Relaxed crystal structures

GeTe (R3m), relaxed in PBEsol:
{"group": "R3m", "cell": {"a": 4.162, "c": 10.475}, "sites": [["Ge", "3a", 0, 0, 0], ["Te", "3a", 0, 0, 0.5238]]}

Ge3As2 (C2/m), relaxed in r2SCAN:
{"group": "C2/m", "cell": {"a": 14.838, "b": 3.823, "c": 10.545, "beta": 116.91}, "sites": [["Ge", "4i", 0.8002, 0, 0.0608], ["Ge", "4i", 0.9775, 0, 0.0989], ["Ge", "4i", 0.4472, 0, 0.3711], ["As", "4i", 0.8295, 0, 0.3079], ["As", "4i", 0.5606, 0, 0.2572]]}

Ge5As4 (C2/m), relaxed in r2SCAN:
{"group": "C2/m", "cell": {"a": 19.533, "b": 3.799, "c": 17.684, "beta": 123.83}, "sites": [["Ge", "4i", 0.7752, 0, 0.9813], ["Ge", "4i", 0.7484, 0, 0.8282], ["Ge", "4i", 0.4321, 0, 0.9882], ["Ge", "4i", 0.6113, 0, 0.6846], ["Ge", "4i", 0.9474, 0, 0.5159], ["As", "4i", 0.9254, 0, 0.0729], ["As", "4i", 0.3261, 0, 0.8227], ["As", "4i", 0.0286, 0, 0.6816], ["As", "4i", 0.6443, 0, 0.566]]}

SnGe5As4 (C2/m), relaxed in r2SCAN:
{"group": "C2/m", "cell": {"a": 21.581, "b": 3.883, "c": 13.544, "beta": 94.67}, "sites": [["Sn", "4i", 0.0451, 0, 0.0822], ["Ge", "4i", 0.157, 0, 0.0161], ["Ge", "4i", 0.2399, 0, 0.1506], ["Ge", "4i", 0.545, 0, 0.2058], ["Ge", "4i", 0.6403, 0, 0.3173], ["Ge", "4i", 0.0175, 0, 0.4162], ["As", "4i", 0.6542, 0, 0.9026], ["As", "4i", 0.7461, 0, 0.2643], ["As", "4i", 0.4674, 0, 0.3257], ["As", "4i", 0.1324, 0, 0.4307]]}

Ge5As4 (C2/m), relaxed in r2SCAN:
{"group": "C2/m", "cell": {"a": 19.423, "b": 3.814, "c": 14.143, "beta": 115.39}, "sites": [["Ge", "4i", 0.777, 0, 0.9767], ["Ge", "4i", 0.7721, 0, 0.7994], ["Ge", "4i", 0.4332, 0, 0.9843], ["Ge", "4i", 0.6515, 0, 0.637], ["Ge", "4i", 0.0213, 0, 0.4315], ["As", "4i", 0.9143, 0, 0.0807], ["As", "4i", 0.3512, 0, 0.7935], ["As", "4i", 0.1593, 0, 0.5294], ["As", "4i", 0.5402, 0, 0.6831]]}

Ge5P4 (C2/m), relaxed in r2SCAN:
{"group": "C2/m", "cell": {"a": 19.101, "b": 3.676, "c": 13.79, "beta": 115.82}, "sites": [["Ge", "4i", 0.7774, 0, 0.9741], ["Ge", "4i", 0.7739, 0, 0.7932], ["Ge", "4i", 0.4316, 0, 0.982], ["Ge", "4i", 0.6503, 0, 0.6273], ["Ge", "4i", 0.0179, 0, 0.4265], ["P", "4i", 0.9117, 0, 0.0739], ["P", "4i", 0.3518, 0, 0.7931], ["P", "4i", 0.153, 0, 0.5197], ["P", "4i", 0.5462, 0, 0.6816]]}
